Relaxed structures: Fm-3m DyH2(111) on P63mc AlN(10-10)

8 cells of DyH2(111) on 6 of AlN(10-10), with [1-21] along [1-210]; the film is strained by +2.0% and −2.0% in the plane and +0.1% along its normal. The learned potential PET-MAD placed the film on the substrate, for up to three pairs of terminations. DFT then relaxed up to 6 Å on each side of the interface, with the rest of the substrate held and the rest of the film rigid, and the same atoms of each slab alone.

The strained slab of Fm-3m DyH2(111) alone (32 Dy and 64 H atoms), relaxed in r2SCAN+rVV10:
96
Lattice="6.2031 0 0 0 14.9154 0 0 0 24" pbc="T T F"
H 1.099 0.224 6.682
H 4.2 2.089 6.681
H 1.099 3.953 6.681
H 4.2 5.818 6.682
H 1.099 7.682 6.682
H 4.2 9.547 6.682
H 1.099 11.411 6.682
H 4.2 13.275 6.682
Dy 3.184 0.224 7.626
Dy 0.083 2.089 7.626
Dy 3.184 3.953 7.626
Dy 0.083 5.817 7.626
Dy 3.184 7.682 7.626
Dy 0.083 9.546 7.626
Dy 3.184 11.411 7.626
Dy 0.083 13.275 7.626
H 5.284 0.224 8.252
H 2.182 2.088 8.252
H 5.284 3.953 8.252
H 2.182 5.817 8.252
H 5.284 7.682 8.252
H 2.182 9.546 8.252
H 5.284 11.411 8.252
H 2.182 13.275 8.252
H 3.21 0.223 9.772
H 0.108 2.087 9.772
H 3.21 3.952 9.772
H 0.108 5.816 9.772
H 3.21 7.681 9.772
H 0.108 9.545 9.772
H 3.21 11.41 9.772
H 0.108 13.274 9.772
Dy 5.307 0.223 10.516
Dy 2.205 2.087 10.517
Dy 5.307 3.951 10.516
Dy 2.205 5.816 10.516
Dy 5.307 7.68 10.516
Dy 2.205 9.545 10.517
Dy 5.307 11.409 10.516
Dy 2.205 13.273 10.516
H 1.198 0.222 11.286
H 4.3 2.087 11.286
H 1.198 3.951 11.286
H 4.3 5.816 11.286
H 1.198 7.68 11.286
H 4.3 9.545 11.286
H 1.198 11.409 11.286
H 4.3 13.273 11.286
H 5.316 0.221 12.748
H 2.215 2.086 12.748
H 5.316 3.95 12.748
H 2.215 5.814 12.748
H 5.316 7.679 12.748
H 2.215 9.543 12.748
H 5.316 11.408 12.748
H 2.215 13.272 12.748
Dy 1.206 0.22 13.497
Dy 4.307 2.085 13.497
Dy 1.206 3.949 13.497
Dy 4.307 5.813 13.497
Dy 1.206 7.678 13.497
Dy 4.307 9.542 13.497
Dy 1.206 11.407 13.497
Dy 4.307 13.271 13.497
H 3.296 0.222 14.274
H 0.195 2.087 14.274
H 3.296 3.951 14.274
H 0.195 5.816 14.274
H 3.296 7.68 14.274
H 0.195 9.544 14.274
H 3.296 11.409 14.274
H 0.195 13.273 14.274
H 1.219 0.22 15.788
H 4.32 2.084 15.788
H 1.219 3.949 15.788
H 4.32 5.813 15.788
H 1.219 7.677 15.788
H 4.32 9.542 15.788
H 1.219 11.406 15.788
H 4.32 13.271 15.788
Dy 3.313 0.22 16.465
Dy 0.212 2.084 16.465
Dy 3.313 3.948 16.465
Dy 0.212 5.813 16.465
Dy 3.313 7.677 16.465
Dy 0.212 9.542 16.465
Dy 3.313 11.406 16.465
Dy 0.212 13.271 16.465
H 5.394 0.224 17.397
H 2.292 2.088 17.397
H 5.394 3.953 17.397
H 2.292 5.817 17.397
H 5.394 7.682 17.397
H 2.292 9.546 17.397
H 5.394 11.41 17.397
H 2.292 13.275 17.397
